Relaxed point defects in Zn2TeO5 (C2/c)

Each is one defect in a periodic cell, named by the atoms that it adds and removes. Nearby atoms may have rearranged, and its site needn't be the most stable one. Unless it was free, the lattice is the bulk crystal's, which may come from another functional.

Te in place of one O atom (O59Te13Zn24, charge +2), loosely relaxed in r2SCAN:
96
Lattice="-10.2842 0 -0.0788 -2.4881 7.7967 -6.7024 -2.4881 -7.7967 -6.7024" pbc="T T T"
O -13.863 0.65 -12.487
Zn -9.367 -0.107 -11.88
O -5.719 -0.976 -11.789
O -10.815 1.703 -11.787
Zn -12.237 -0.092 -11.685
O -7.841 0.779 -11.123
O -12.977 -1.799 -10.985
O -10.578 -0.908 -10.416
O -5.429 -3.533 -10.287
Te -11.486 -2.571 -10.141
Te -6.456 -0.056 -10.087
Te -11.387 2.592 -10.093
Te -5.033 2.306 -9.992
O -7.408 -1.651 -9.868
O -12.508 1.044 -9.866
O -6.895 3.32 -9.937
O -9.973 -3.321 -9.3
O -4.932 -0.795 -9.156
O -9.969 1.755 -9.192
O -4.774 4.509 -9.179
Zn -10.602 -5.07 -8.669
O -7.131 -4.338 -8.467
O -12.102 -1.665 -8.456
Zn -10.61 0.033 -8.467
Zn -10.572 5.25 -8.501
Zn -3.289 -5.107 -8.389
Zn -5.507 -2.537 -8.42
O -7.228 0.768 -8.433
O -12.061 3.456 -8.426
Zn -8.481 -2.544 -8.331
Zn -3.373 0.026 -8.324
Zn -8.381 2.53 -8.309
Zn -3.146 5.299 -8.337
O -9.023 4.341 -7.791
O -3.926 -3.357 -7.662
O -9.247 -5.971 -7.599
O -9.183 -0.874 -7.544
O -3.799 1.729 -7.416
Zn -5.037 3.212 -7.407
O -11.796 -4.15 -7.165
O -11.87 6.095 -7.064
O -6.798 -6.857 -7.05
O -6.721 -1.701 -6.992
O -11.595 0.973 -6.921
O -6.792 3.504 -6.929
Te -7.724 -5.204 -6.775
Te -2.507 -2.536 -6.726
Te -7.681 -0.062 -6.726
Te -12.586 2.553 -6.71
Te -7.705 5.189 -6.749
Te -2.534 7.737 -6.727
O -3.419 -6.176 -6.562
O -8.669 6.802 -6.562
O -8.659 -3.577 -6.492
O -3.464 -0.908 -6.491
O -3.487 4.131 -6.512
O -8.597 1.587 -6.415
O -6.228 -4.422 -5.917
O -6.166 0.719 -5.89
O -11.346 -1.827 -5.832
O -11.248 3.491 -5.814
O -6.229 5.93 -5.842
Zn -11.407 -5.244 -5.677
Zn -4.72 -5.398 -5.361
O -3.23 -3.348 -5.112
Zn -6.851 -2.707 -5.139
Zn -11.908 -0.073 -5.124
Zn -6.856 2.404 -5.085
O -8.409 4.341 -5.118
Zn -12.029 5.176 -5.085
Zn -9.746 -2.603 -5.049
O -8.271 -0.914 -5.034
Zn -4.658 -0.115 -4.998
Zn -9.767 2.511 -5.003
O -2.979 1.736 -4.943
Zn -4.694 5.13 -4.935
O -5.251 3.297 -4.443
O -10.329 -4.367 -4.335
O -10.396 0.783 -4.26
O -5.337 -1.888 -4.228
O -7.907 -3.601 -3.62
O -2.906 -0.898 -3.645
O -7.965 1.602 -3.635
Te -3.791 -2.545 -3.418
Te -8.943 -0.021 -3.373
Te -3.841 2.588 -3.381
O -9.89 -1.66 -3.196
O -4.817 0.956 -3.173
O -9.889 3.551 -3.17
O -7.484 -0.794 -2.469
O -2.438 1.878 -2.337
Zn -3.027 0.082 -1.764
O -4.43 -1.808 -1.711
Zn -5.993 0.128 -1.658
O -9.591 0.84 -1.716
O -1.493 -0.803 -0.975

Te in place of one O atom (O59Te13Zn24, charge +4), loosely relaxed in r2SCAN:
96
Lattice="-10.2842 0 -0.0788 -2.4881 7.7967 -6.7024 -2.4881 -7.7967 -6.7024" pbc="T T T"
Te -5.064 -0.01 -13.347
O -13.913 0.799 -12.36
O -5.709 -0.998 -11.77
Zn -12.327 -0.219 -11.817
Zn -9.333 -0.076 -11.801
O -10.832 1.736 -11.828
O -7.849 0.812 -11.039
O -13.09 -1.791 -10.941
O -5.415 -3.556 -10.354
O -10.748 -0.815 -10.402
Te -11.22 2.653 -10.151
Te -11.589 -2.541 -10.102
Te -6.334 0.064 -10.017
Te -4.075 2.341 -9.99
O -12.642 1.253 -9.935
O -7.298 -1.563 -9.763
O -7.096 3.368 -9.848
O -9.998 -3.236 -9.337
O -9.95 1.744 -9.18
O -4.665 4.209 -9.131
O -4.86 -0.812 -9.021
Zn -10.628 -5.011 -8.828
O -7.091 -4.34 -8.525
Zn -5.485 -2.551 -8.46
Zn -10.586 -0.01 -8.487
O -12.023 3.486 -8.525
Zn -10.575 5.359 -8.451
Zn -8.476 -2.5 -8.353
O -12.173 -1.709 -8.378
O -7.167 0.836 -8.364
Zn -3.343 -5.148 -8.321
Zn -8.307 2.587 -8.322
Zn -3.197 5.391 -8.348
O -6.836 5.875 -8.324
Zn -3.38 -0.146 -8.051
O -3.974 1.929 -7.985
O -9.086 4.368 -7.77
O -9.259 -5.922 -7.624
O -3.972 -3.412 -7.544
O -9.196 -0.87 -7.527
Zn -5.131 3.395 -7.255
O -11.8 -4.232 -7.208
O -11.915 0.866 -7.193
O -6.813 -6.877 -7.111
O -6.765 -1.701 -6.972
O -11.838 6.177 -7.019
Te -7.623 -5.185 -6.847
Te -12.597 2.57 -6.845
O -6.89 3.5 -6.826
Te -7.697 -0.027 -6.722
Te -7.78 5.205 -6.704
Te -2.496 -2.68 -6.627
O -3.449 4.107 -6.579
O -8.713 6.848 -6.609
O -3.526 -6.185 -6.493
O -8.731 -3.661 -6.521
O -8.665 1.583 -6.422
O -3.43 -1.024 -6.26
Zn -10.594 -5.297 -6.198
O -6.19 -4.427 -5.925
O -6.169 0.725 -5.867
O -11.266 3.406 -5.887
O -11.324 -1.895 -5.813
O -6.323 5.936 -5.743
Zn -6.744 -2.667 -5.2
O -3.128 1.694 -5.184
Zn -12.062 5.147 -5.152
Zn -4.673 -5.318 -5.11
Zn -9.654 -2.493 -5.087
Zn -12.019 -0.194 -5.051
Zn -6.865 2.39 -5.067
O -8.546 4.411 -5.097
O -3.101 -3.578 -4.979
O -8.297 -0.887 -5.02
Zn -9.786 2.501 -4.984
Zn -4.759 -0.19 -4.93
Zn -4.774 5.252 -4.772
O -5.257 3.339 -4.484
O -10.38 -4.379 -4.36
O -10.478 0.736 -4.297
O -5.29 -1.923 -4.191
O -7.896 -3.515 -3.722
O -8.051 1.624 -3.69
O -2.815 -1.125 -3.488
Te -3.826 2.575 -3.484
Te -9.007 -0.005 -3.364
Te -3.829 -2.72 -3.341
O -9.872 -1.69 -3.167
O -4.806 0.946 -3.221
O -9.947 3.556 -3.148
O -7.498 -0.728 -2.497
O -2.404 1.813 -2.51
Zn -3.004 0.057 -1.777
Zn -5.989 0.143 -1.686
O -9.633 0.859 -1.692
O -1.507 -0.8 -0.919

Te in place of one O atom (O59Te13Zn24, charge +6), loosely relaxed in r2SCAN:
96
Lattice="-10.2842 0 -0.0788 -2.4881 7.7967 -6.7024 -2.4881 -7.7967 -6.7024" pbc="T T T"
Te -5.051 0.061 -13.35
O -13.905 0.84 -12.365
Zn -12.331 -0.223 -11.87
Zn -9.349 -0.057 -11.846
O -10.864 1.73 -11.802
O -5.735 -0.87 -11.67
O -7.722 0.842 -11.043
O -13.107 -1.738 -10.908
O -10.73 -0.797 -10.424
O -5.447 -3.533 -10.337
Te -11.585 -2.52 -10.123
Te -11.232 2.635 -10.112
Te -6.555 -0.185 -10.012
Te -4.059 2.335 -9.955
O -12.649 1.243 -9.887
O -7.064 3.371 -9.858
O -7.472 -1.756 -9.806
O -10.017 -3.25 -9.363
O -9.914 1.736 -9.198
O -4.608 4.15 -9.162
O -4.957 -0.645 -9.138
Zn -10.641 -5.02 -8.852
O -7.06 -4.355 -8.475
Zn -10.597 -0.008 -8.476
O -7.126 0.812 -8.467
O -12.021 3.489 -8.495
Zn -3.332 -5.109 -8.357
Zn -5.505 -2.582 -8.422
O -12.178 -1.667 -8.397
Zn -10.613 5.362 -8.382
Zn -8.575 -2.6 -8.257
Zn -8.297 2.614 -8.341
Zn -3.226 5.416 -8.322
O -6.758 5.852 -8.314
Zn -3.364 -0.125 -8.068
O -3.952 1.915 -7.945
O -9.064 4.392 -7.805
O -9.233 -5.927 -7.632
O -3.963 -3.37 -7.576
O -9.155 -0.861 -7.582
Zn -5.139 3.363 -7.283
O -11.805 -4.206 -7.24
O -11.886 0.882 -7.158
O -6.758 -6.872 -7.021
O -6.744 -1.726 -7.009
O -11.875 6.205 -6.926
Te -7.617 -5.201 -6.81
Te -12.599 2.573 -6.814
O -6.885 3.5 -6.814
Te -7.677 -0.059 -6.73
Te -7.763 5.214 -6.718
Te -2.479 -2.651 -6.649
O -3.481 4.115 -6.552
O -8.687 6.863 -6.643
O -3.521 -6.13 -6.511
O -8.771 -3.693 -6.487
O -8.62 1.569 -6.489
O -3.449 -1.012 -6.3
Zn -10.587 -5.26 -6.229
O -6.138 0.711 -5.932
O -11.263 3.426 -5.876
O -6.218 -4.421 -5.847
O -11.306 -1.874 -5.835
O -6.309 5.942 -5.735
Zn -4.586 -5.201 -5.153
Zn -6.75 -2.649 -5.152
O -3.117 1.694 -5.151
Zn -11.991 -0.172 -5.06
Zn -6.86 2.356 -5.091
O -8.578 4.44 -5.13
Zn -12.03 5.134 -5.11
O -3.099 -3.561 -5.003
Zn -9.678 -2.514 -5.03
O -8.271 -0.909 -5.036
Zn -9.759 2.515 -5.009
Zn -4.726 -0.166 -4.938
Zn -4.779 5.095 -4.892
O -5.27 3.257 -4.437
O -10.484 -4.422 -4.319
O -10.443 0.751 -4.329
O -5.275 -1.896 -4.184
O -7.989 -3.505 -3.739
O -8.031 1.607 -3.705
O -2.757 -1.148 -3.486
Te -3.814 -2.707 -3.351
Te -9.006 -0.01 -3.372
Te -3.817 2.557 -3.442
O -9.906 -1.672 -3.152
O -4.758 0.898 -3.172
O -9.955 3.578 -3.182
O -7.526 -0.753 -2.482
O -2.381 1.809 -2.494
Zn -3.003 0.048 -1.768
Zn -6.01 0.148 -1.714
O -9.634 0.871 -1.703
O -1.513 -0.786 -0.843

Te in place of one O atom (O59Te13Zn24, charge +3, atomic moments summing to 0.7 μB), loosely relaxed in r2SCAN:
96
Lattice="-10.2842 0 -0.0788 -2.4881 7.7967 -6.7024 -2.4881 -7.7967 -6.7024" pbc="T T T"
Te -5.073 -0.006 -13.356
O -13.93 0.864 -12.292
O -5.716 -0.971 -11.767
Zn -9.318 -0.096 -11.829
O -10.827 1.724 -11.819
Zn -12.271 -0.139 -11.717
O -13.028 -1.792 -10.967
O -7.849 0.822 -11.048
O -10.636 -0.874 -10.395
Te -4.377 2.315 -10.394
O -5.444 -3.541 -10.331
Te -11.533 -2.554 -10.12
Te -11.308 2.595 -10.099
Te -6.353 0.063 -10.028
O -12.511 1.094 -9.902
O -7.162 3.418 -9.899
O -7.324 -1.563 -9.801
O -9.979 -3.274 -9.304
O -9.928 1.768 -9.184
O -4.751 4.205 -9.216
O -4.882 -0.814 -9.071
Zn -10.609 -5.05 -8.856
O -7.116 -4.334 -8.491
Zn -10.604 0.029 -8.48
O -12.039 3.472 -8.474
Zn -5.521 -2.536 -8.447
O -12.137 -1.686 -8.417
O -7.144 0.837 -8.363
Zn -10.632 5.298 -8.429
Zn -3.32 -5.113 -8.316
Zn -8.473 -2.492 -8.349
Zn -8.311 2.601 -8.343
Zn -3.251 5.311 -8.325
Zn -3.361 -0.053 -8.2
O -9.085 4.381 -7.753
O -9.256 -5.962 -7.627
O -3.967 -3.361 -7.615
O -3.866 1.793 -7.625
O -9.191 -0.849 -7.543
Zn -5.106 3.248 -7.401
O -11.846 -4.22 -7.218
O -6.791 -6.867 -7.082
O -6.786 -1.722 -6.966
O -11.718 0.927 -7.01
O -11.818 6.214 -6.969
O -6.843 3.513 -6.894
Te -7.637 -5.199 -6.819
Te -12.647 2.544 -6.781
Te -2.508 -2.618 -6.682
Te -7.695 -0.038 -6.712
Te -7.744 5.204 -6.715
O -3.503 4.137 -6.562
O -8.683 6.843 -6.561
O -3.545 -6.187 -6.503
O -8.775 -3.687 -6.522
O -3.412 -0.957 -6.364
O -8.628 1.595 -6.409
Zn -10.548 -5.221 -6.253
O -6.216 -4.392 -5.916
O -11.326 -1.916 -5.807
O -6.179 0.702 -5.845
O -11.307 3.44 -5.842
O -6.268 5.928 -5.778
Zn -4.705 -5.292 -5.131
O -3.237 -3.462 -5.066
Zn -6.785 -2.662 -5.132
Zn -11.962 -0.153 -5.129
Zn -6.873 2.412 -5.115
O -8.463 4.373 -5.099
Zn -12.048 5.162 -5.117
Zn -9.678 -2.554 -5.015
O -8.322 -0.914 -5.015
Zn -4.676 -0.139 -4.966
O -3.083 1.694 -5.045
Zn -9.812 2.484 -5.02
Zn -4.719 5.193 -4.83
O -10.397 -4.445 -4.386
O -5.275 3.312 -4.439
O -5.32 -1.851 -4.199
O -10.461 0.742 -4.244
O -7.984 -3.552 -3.712
O -8.002 1.573 -3.686
O -2.833 -1.08 -3.541
Te -3.855 -2.67 -3.363
Te -3.837 2.576 -3.432
Te -8.989 -0.03 -3.347
O -4.795 0.933 -3.172
O -9.913 3.546 -3.177
O -9.906 -1.693 -3.127
O -7.507 -0.787 -2.466
O -2.414 1.861 -2.421
Zn -2.995 0.068 -1.803
Zn -5.983 0.096 -1.678
O -9.587 0.863 -1.659
O -4.383 -1.862 -1.649
O -1.492 -0.804 -0.948

Te in place of one O atom (O59Te13Zn24, charge +5, atomic moments summing to 0.8 μB), loosely relaxed in r2SCAN:
96
Lattice="-10.2842 0 -0.0788 -2.4881 7.7967 -6.7024 -2.4881 -7.7967 -6.7024" pbc="T T T"
Te -5.058 0.022 -13.347
O -13.904 0.818 -12.357
Zn -12.322 -0.225 -11.835
Zn -9.351 -0.07 -11.841
O -10.851 1.727 -11.813
O -5.729 -0.954 -11.737
O -7.826 0.831 -11.054
O -13.098 -1.775 -10.932
O -10.736 -0.808 -10.412
O -5.43 -3.545 -10.343
Te -11.585 -2.534 -10.116
Te -11.214 2.643 -10.135
Te -6.437 -0.027 -10.026
Te -4.067 2.366 -9.963
O -12.649 1.255 -9.913
O -7.081 3.365 -9.853
O -7.362 -1.632 -9.777
O -10.002 -3.238 -9.346
O -9.933 1.739 -9.186
O -4.89 -0.734 -9.067
O -4.621 4.175 -9.14
Zn -10.624 -5.01 -8.835
O -7.101 -4.347 -8.508
Zn -5.496 -2.544 -8.457
Zn -10.589 -0.012 -8.485
O -12.015 3.483 -8.511
O -12.174 -1.692 -8.392
O -7.165 0.822 -8.404
Zn -10.584 5.368 -8.439
Zn -3.335 -5.126 -8.329
Zn -8.517 -2.544 -8.304
Zn -8.3 2.598 -8.324
Zn -3.194 5.405 -8.326
O -6.804 5.864 -8.327
Zn -3.365 -0.134 -8.051
O -3.954 1.929 -7.961
O -9.083 4.378 -7.786
O -9.257 -5.934 -7.626
O -3.981 -3.382 -7.562
O -9.19 -0.871 -7.541
O -11.806 -4.221 -7.22
O -11.903 0.877 -7.181
Zn -5.12 3.387 -7.227
O -6.804 -6.873 -7.082
O -6.759 -1.712 -6.993
O -11.846 6.197 -6.98
Te -7.631 -5.191 -6.835
Te -12.594 2.572 -6.82
O -6.881 3.494 -6.836
Te -7.695 -0.043 -6.725
Te -7.766 5.196 -6.714
Te -2.493 -2.664 -6.643
O -3.443 4.119 -6.567
O -8.696 6.842 -6.621
O -3.528 -6.163 -6.496
O -8.759 -3.676 -6.497
O -8.649 1.575 -6.443
O -3.44 -1.018 -6.274
Zn -10.595 -5.277 -6.216
O -6.21 -4.425 -5.901
O -6.156 0.716 -5.9
O -11.253 3.412 -5.883
O -11.32 -1.889 -5.82
O -6.311 5.936 -5.746
Zn -6.75 -2.658 -5.191
O -3.118 1.694 -5.165
Zn -4.638 -5.261 -5.128
Zn -9.671 -2.5 -5.058
Zn -12.015 -0.185 -5.056
Zn -6.868 2.375 -5.083
O -8.549 4.416 -5.112
Zn -12.048 5.137 -5.141
O -3.1 -3.573 -4.994
O -8.287 -0.897 -5.026
Zn -9.776 2.5 -4.983
Zn -4.759 -0.192 -4.932
Zn -4.777 5.189 -4.812
O -5.257 3.301 -4.484
O -10.45 -4.408 -4.327
O -10.469 0.733 -4.302
O -5.284 -1.93 -4.192
O -7.941 -3.511 -3.737
O -8.043 1.625 -3.695
O -2.789 -1.139 -3.483
Te -3.824 2.567 -3.465
Te -8.997 -0.005 -3.369
Te -3.815 -2.721 -3.345
O -9.878 -1.685 -3.156
O -4.789 0.926 -3.212
O -9.948 3.566 -3.16
O -7.498 -0.732 -2.494
O -2.395 1.82 -2.495
Zn -2.999 0.058 -1.776
Zn -5.985 0.14 -1.695
O -9.624 0.863 -1.692
O -1.508 -0.792 -0.891

Te in place of one Zn atom (O60Te13Zn23, charge +4), loosely relaxed in r2SCAN:
96
Lattice="-10.2842 0 -0.0788 -2.4881 7.7967 -6.7024 -2.4881 -7.7967 -6.7024" pbc="T T T"
O -13.747 0.912 -12.532
Zn -9.284 -0.092 -11.844
O -10.865 1.754 -11.778
O -5.509 -0.833 -11.742
Zn -12.182 -0.099 -11.684
O -12.912 -1.819 -11.01
O -7.673 0.737 -11.039
O -10.509 -0.903 -10.366
O -5.281 -3.617 -10.254
O -5.149 1.714 -10.348
Te -11.417 -2.573 -10.134
Te -6.268 -0.066 -10.083
Te -11.452 2.556 -10.088
O -7.215 -1.678 -9.901
O -12.476 0.991 -9.89
O -7.248 3.523 -9.767
O -9.966 -3.324 -9.198
O -4.794 -0.765 -9.163
O -9.963 1.831 -9.219
O -4.851 4.391 -9.122
Zn -10.523 -5.12 -8.676
Zn -3.325 -5.077 -8.609
Zn -5.434 -2.554 -8.456
Zn -10.592 0.085 -8.454
O -6.865 0.91 -8.471
O -12.144 3.481 -8.488
Zn -10.657 5.27 -8.528
O -7.003 -4.328 -8.418
Zn -8.396 -2.531 -8.38
O -12.068 -1.718 -8.433
Zn -3.308 0.133 -8.27
Zn -8.479 2.683 -8.27
Zn -5.521 2.71 -8.291
Zn -3.332 5.279 -8.325
O -9.135 -5.994 -7.666
O -9.022 -0.762 -7.743
O -9.112 4.452 -7.693
O -3.858 -3.431 -7.628
O -3.963 1.857 -7.577
O -11.846 0.946 -7.056
O -6.651 -1.653 -7.042
O -6.722 3.57 -6.95
O -11.717 6.225 -7.004
O -6.686 -6.799 -6.909
O -11.704 -4.294 -6.904
Te -7.688 -5.183 -6.764
Te -12.76 -2.53 -6.816
Te -7.59 -0.011 -6.779
Te -2.479 2.604 -6.679
Te -7.674 5.21 -6.723
O -8.659 -3.561 -6.532
O -3.488 -0.983 -6.454
O -8.559 1.609 -6.531
O -8.606 6.857 -6.503
O -3.383 4.287 -6.442
O -3.296 -6.087 -6.257
O -6.245 -4.347 -5.852
O -11.273 3.372 -5.892
O -11.335 -1.829 -5.829
O -6.14 0.742 -5.84
O -6.189 5.966 -5.826
Te -12.134 -5.264 -5.267
Zn -6.863 -2.605 -5.186
Zn -6.786 2.488 -5.15
Zn -9.742 -2.647 -5.051
O -8.302 -0.907 -5.115
Zn -11.974 -0.053 -5.13
Zn -9.734 2.517 -5.07
O -8.324 4.325 -5.082
Zn -11.942 5.083 -5.134
O -3.049 -3.636 -5.022
O -3.102 1.704 -5.007
Zn -4.673 5.067 -5.029
Zn -4.644 -0.108 -4.933
Zn -5.018 -5.226 -4.776
O -10.634 -4.476 -4.413
O -5.225 -1.937 -4.357
O -10.42 0.795 -4.34
O -5.252 3.334 -4.314
O -8.189 -3.559 -3.749
O -7.991 1.607 -3.701
O -2.862 -1.013 -3.605
Te -8.967 -0.013 -3.45
Te -3.816 2.572 -3.354
Te -3.832 -2.609 -3.29
O -9.956 -1.628 -3.166
O -9.821 3.55 -3.16
O -4.765 0.922 -3.108
O -7.52 -0.79 -2.523
O -2.392 1.776 -2.38
O -4.497 -1.709 -1.694
Zn -6.014 0.071 -1.657
Zn -3.096 0.059 -1.725
O -9.663 0.911 -1.731
O -1.497 -0.742 -0.879
Te -10.27 -0.045 -0.13

Te in place of one Zn atom (O60Te13Zn23, charge +2), loosely relaxed in r2SCAN:
96
Lattice="-10.2842 0 -0.0788 -2.4881 7.7967 -6.7024 -2.4881 -7.7967 -6.7024" pbc="T T T"
O -13.762 0.84 -12.521
Zn -9.289 -0.095 -11.876
O -10.678 1.717 -11.764
O -5.599 -0.888 -11.723
Zn -12.161 -0.087 -11.684
O -12.902 -1.816 -11.036
O -7.745 0.714 -11.008
O -10.509 -0.931 -10.366
O -5.351 -3.575 -10.336
O -5.327 1.535 -10.217
Te -11.433 -2.589 -10.13
Te -11.33 2.602 -10.107
Te -6.338 -0.086 -10.029
O -12.433 1.045 -9.933
O -7.294 -1.699 -9.845
O -7.249 3.543 -9.809
O -4.815 4.374 -9.294
O -9.987 -3.34 -9.182
O -9.932 1.782 -9.159
O -4.861 -0.838 -9.129
Zn -10.562 -5.114 -8.592
Zn -10.62 0.053 -8.466
O -12.086 3.484 -8.493
Zn -10.617 5.272 -8.512
Zn -3.29 -5.116 -8.442
O -6.982 -4.322 -8.439
Zn -5.515 -2.585 -8.445
O -12.093 -1.696 -8.448
Zn -3.341 0.117 -8.365
O -7.004 0.842 -8.402
Zn -5.512 2.708 -8.399
Zn -3.35 5.262 -8.365
Zn -8.445 -2.52 -8.342
Zn -8.441 2.673 -8.272
O -3.899 -3.389 -7.713
O -3.945 1.854 -7.656
O -9.084 4.439 -7.659
O -9.116 -5.973 -7.626
O -9.111 -0.799 -7.615
O -11.827 0.959 -7.053
O -6.664 -6.818 -7.004
O -11.797 -4.229 -6.997
O -6.682 -1.642 -6.982
O -6.683 3.552 -6.989
O -11.753 6.204 -6.986
Te -7.624 -5.186 -6.766
Te -12.763 2.606 -6.806
Te -2.546 -2.523 -6.741
Te -7.64 -0.014 -6.723
Te -7.626 5.198 -6.735
Te -2.514 7.742 -6.703
O -8.576 -3.553 -6.518
O -3.508 -0.922 -6.506
O -8.587 1.626 -6.465
O -3.426 4.258 -6.511
O -8.56 6.849 -6.502
O -3.334 -6.135 -6.296
O -6.149 -4.378 -5.895
O -11.304 3.37 -5.88
O -11.383 -1.839 -5.822
O -6.18 0.762 -5.817
O -6.159 5.951 -5.816
Te -12.029 -5.246 -5.151
Zn -11.983 -0.047 -5.169
O -3.332 -3.392 -5.131
Zn -6.799 -2.66 -5.148
Zn -9.718 -2.571 -5.092
O -8.313 -0.896 -5.051
O -3.141 1.713 -5.054
Zn -6.829 2.501 -5.137
O -8.285 4.319 -5.077
Zn -11.938 5.096 -5.145
Zn -4.651 -0.074 -4.977
Zn -9.788 2.5 -5.029
Zn -4.63 5.068 -5.016
Zn -4.868 -5.281 -4.845
O -10.237 -4.414 -4.478
O -10.439 0.762 -4.305
O -5.278 3.337 -4.325
O -5.333 -1.791 -4.229
O -7.892 -3.571 -3.628
O -2.877 -0.962 -3.626
O -8.013 1.622 -3.644
Te -3.849 -2.582 -3.38
Te -8.974 -0.007 -3.392
Te -3.817 2.586 -3.393
O -9.877 3.556 -3.182
O -9.909 -1.663 -3.149
O -4.768 0.951 -3.121
O -7.528 -0.748 -2.439
O -2.361 1.818 -2.445
Zn -3.044 0.073 -1.794
O -4.43 -1.74 -1.69
O -9.674 0.895 -1.704
Zn -5.968 0.09 -1.647
O -1.493 -0.769 -0.913

Te in place of one Zn atom (O60Te13Zn23, charge +3, atomic moments summing to 0.9 μB), loosely relaxed in r2SCAN:
96
Lattice="-10.2842 0 -0.0788 -2.4881 7.7967 -6.7024 -2.4881 -7.7967 -6.7024" pbc="T T T"
O -13.757 0.86 -12.531
Zn -9.289 -0.091 -11.864
O -10.756 1.737 -11.764
O -5.562 -0.87 -11.731
Zn -12.17 -0.092 -11.685
O -12.904 -1.818 -11.027
O -7.714 0.724 -11.019
O -10.506 -0.918 -10.366
O -5.326 -3.593 -10.3
O -5.241 1.604 -10.259
Te -11.424 -2.579 -10.133
Te -6.301 -0.073 -10.056
Te -11.39 2.582 -10.095
O -7.258 -1.684 -9.868
O -12.449 1.018 -9.911
O -7.249 3.531 -9.797
O -9.979 -3.333 -9.184
O -9.946 1.812 -9.181
O -4.83 4.378 -9.222
O -4.83 -0.807 -9.142
Zn -10.547 -5.119 -8.626
Zn -3.304 -5.099 -8.546
Zn -10.603 0.071 -8.461
O -12.111 3.483 -8.486
Zn -10.635 5.269 -8.52
O -6.997 -4.321 -8.428
Zn -5.469 -2.573 -8.449
Zn -8.418 -2.525 -8.358
O -12.082 -1.708 -8.442
O -6.938 0.876 -8.432
Zn -3.322 0.124 -8.32
Zn -8.448 2.677 -8.273
Zn -5.513 2.71 -8.346
Zn -3.346 5.264 -8.345
O -3.874 -3.416 -7.675
O -9.068 -0.78 -7.673
O -9.093 4.445 -7.679
O -9.128 -5.982 -7.638
O -3.955 1.851 -7.619
O -11.838 0.95 -7.051
O -6.671 -6.808 -6.963
O -6.669 -1.648 -7.014
O -6.699 3.563 -6.974
O -11.744 6.203 -6.999
O -11.75 -4.26 -6.95
Te -7.653 -5.185 -6.763
Te -12.767 2.602 -6.785
Te -2.513 -2.526 -6.738
Te -7.614 -0.013 -6.749
Te -7.644 5.208 -6.735
Te -2.5 7.739 -6.726
O -8.616 -3.557 -6.515
O -3.504 -0.956 -6.481
O -8.566 1.621 -6.495
O -3.414 4.266 -6.478
O -8.58 6.855 -6.504
O -3.314 -6.118 -6.261
O -6.19 -4.358 -5.885
O -11.294 3.369 -5.881
O -11.356 -1.832 -5.83
O -6.16 0.752 -5.824
O -6.171 5.961 -5.823
Te -12.088 -5.266 -5.208
Zn -6.833 -2.634 -5.173
Zn -11.974 -0.052 -5.15
O -3.2 -3.499 -5.082
Zn -9.724 -2.6 -5.064
O -8.308 -0.898 -5.079
Zn -9.756 2.511 -5.058
Zn -6.811 2.497 -5.146
O -8.296 4.326 -5.08
Zn -11.94 5.089 -5.137
Zn -4.644 -0.087 -4.952
O -3.129 1.711 -5.031
Zn -4.65 5.072 -5.014
Zn -4.946 -5.258 -4.823
O -10.406 -4.434 -4.441
O -5.285 -1.86 -4.296
O -10.428 0.785 -4.322
O -5.271 3.338 -4.317
O -8.038 -3.555 -3.693
O -8.002 1.616 -3.666
O -2.873 -0.983 -3.62
Te -8.973 -0.008 -3.415
Te -3.822 2.58 -3.372
Te -3.839 -2.598 -3.346
O -9.936 -1.643 -3.157
O -9.85 3.554 -3.182
O -4.772 0.94 -3.112
O -7.527 -0.765 -2.472
O -2.381 1.799 -2.415
Zn -3.07 0.064 -1.771
O -4.458 -1.726 -1.698
Zn -5.989 0.085 -1.651
O -9.678 0.905 -1.714
O -1.5 -0.759 -0.899
